Relaxed surfaces of Ti6WO15 (P21/m)

Miller indices refer to the conventional cell with roughly a = 3.8 Å, b = 3.8 Å, c = 35.5 Å, beta = 92.7°. A slab's termination, or an adsorbate's site, needn't be the most stable one. Unless it was free, the lattice is the bulk crystal's, which may come from another functional.

A (001) slab (30 O, 12 Ti and 2 W atoms), relaxed in r2SCAN+rVV10:
44
Lattice="3.7507 0 0 0 3.8011 0 0 0 49.566" pbc="T T F"
O 0.938 1.816 7.359
W 0.938 1.708 9.043
O 0.938 3.715 9.265
O 2.813 1.867 9.569
O 0.938 1.878 11.296
Ti 2.813 1.915 11.715
O 2.813 3.797 12.084
O 2.813 1.899 13.655
Ti 2.813 0 14.042
O 0.938 3.8 14.459
O 2.813 3.8 16.041
Ti 0.938 3.799 16.454
O 0.938 1.899 16.842
O 0.938 3.8 18.424
Ti 0.938 1.899 18.812
O 2.813 1.898 19.225
O 0.938 1.901 20.808
Ti 2.813 1.9 21.221
O 2.813 0 21.609
O 2.813 1.9 23.19
Ti 2.813 0 23.578
O 0.938 3.8 23.991
O 2.813 0.001 25.575
Ti 0.938 0 25.988
O 0.938 1.901 26.376
O 0.938 0 27.957
Ti 0.938 1.901 28.345
O 2.813 1.9 28.758
O 0.938 1.903 30.341
Ti 2.813 1.902 30.754
O 2.813 0.002 31.142
O 2.813 1.902 32.724
Ti 2.813 0.002 33.112
O 0.938 0.001 33.525
O 2.813 0.002 35.107
Ti 0.938 0 35.524
O 0.938 1.902 35.911
O 0.938 0.004 37.482
Ti 0.938 1.886 37.851
O 2.813 1.923 38.27
O 0.938 1.934 39.997
O 2.813 0.086 40.301
W 2.813 2.093 40.523
O 2.813 1.985 42.207

A (001) slab (60 O, 24 Ti and 4 W atoms), relaxed in r2SCAN+rVV10 with the first 46 atoms held:
88
Lattice="3.7507 0 0 0 3.8011 0 0 0 84.9683" pbc="T T F"
O 0.938 0 23.991
O 2.813 0 25.575
Ti 0.938 0 25.988
O 0.938 1.901 26.375
O 0.938 0 27.957
Ti 0.938 1.901 28.344
O 2.813 1.901 28.757
O 0.938 1.901 30.341
Ti 2.813 1.901 30.753
O 2.813 0 31.141
O 2.813 1.901 32.723
Ti 2.813 0 33.11
O 0.938 0 33.524
O 2.813 3.8 35.106
Ti 0.938 3.799 35.522
O 0.938 1.9 35.909
O 0.938 0.002 37.48
Ti 0.938 1.882 37.849
O 2.813 1.923 38.268
O 0.938 1.935 39.985
O 2.813 0.09 40.287
W 2.813 2.105 40.508
O 2.813 1.99 42.196
O 0.938 0.097 42.772
W 0.938 3.783 44.46
O 0.938 1.997 44.681
O 2.813 0.152 44.983
O 0.938 0.164 46.7
Ti 2.813 0.205 47.119
O 2.813 2.085 47.488
O 2.813 0.188 49.06
Ti 2.813 2.089 49.446
O 0.938 2.088 49.862
O 2.813 2.087 51.445
Ti 0.938 2.087 51.858
O 0.938 0.187 52.246
O 0.938 2.087 53.828
Ti 0.938 0.186 54.215
O 2.813 0.187 54.627
O 0.938 0.187 56.212
Ti 2.813 0.187 56.624
O 2.813 2.087 57.012
O 2.813 0.187 58.593
Ti 2.813 2.087 58.981
O 0.938 2.087 59.393
O 2.813 2.087 60.977
O 0.938 1.816 7.359
W 0.938 1.708 9.043
O 0.938 3.715 9.265
O 2.813 1.867 9.569
O 0.938 1.878 11.296
Ti 2.813 1.915 11.715
O 2.813 3.797 12.084
O 2.813 1.899 13.655
Ti 2.813 0 14.042
O 0.938 3.8 14.459
O 2.813 3.8 16.041
Ti 0.938 3.799 16.454
O 0.938 1.899 16.842
O 0.938 3.8 18.424
Ti 0.938 1.899 18.812
O 2.813 1.898 19.225
O 0.938 1.901 20.808
Ti 2.813 1.9 21.221
O 2.813 0 21.609
O 2.813 1.9 23.19
Ti 2.813 0 23.578
Ti 0.938 2.087 61.39
O 0.938 0.187 61.778
O 0.938 2.087 63.359
Ti 0.938 0.188 63.747
O 2.813 0.186 64.16
O 0.938 0.189 65.744
Ti 2.813 0.188 66.156
O 2.813 2.089 66.544
O 2.813 0.188 68.126
Ti 2.813 2.089 68.514
O 0.938 2.088 68.928
O 2.813 2.089 70.509
Ti 0.938 2.087 70.926
O 0.938 0.188 71.313
O 0.938 2.091 72.884
Ti 0.938 0.172 73.253
O 2.813 0.209 73.672
O 0.938 0.22 75.4
O 2.813 2.173 75.703
W 2.813 0.379 75.925
O 2.813 0.271 77.609
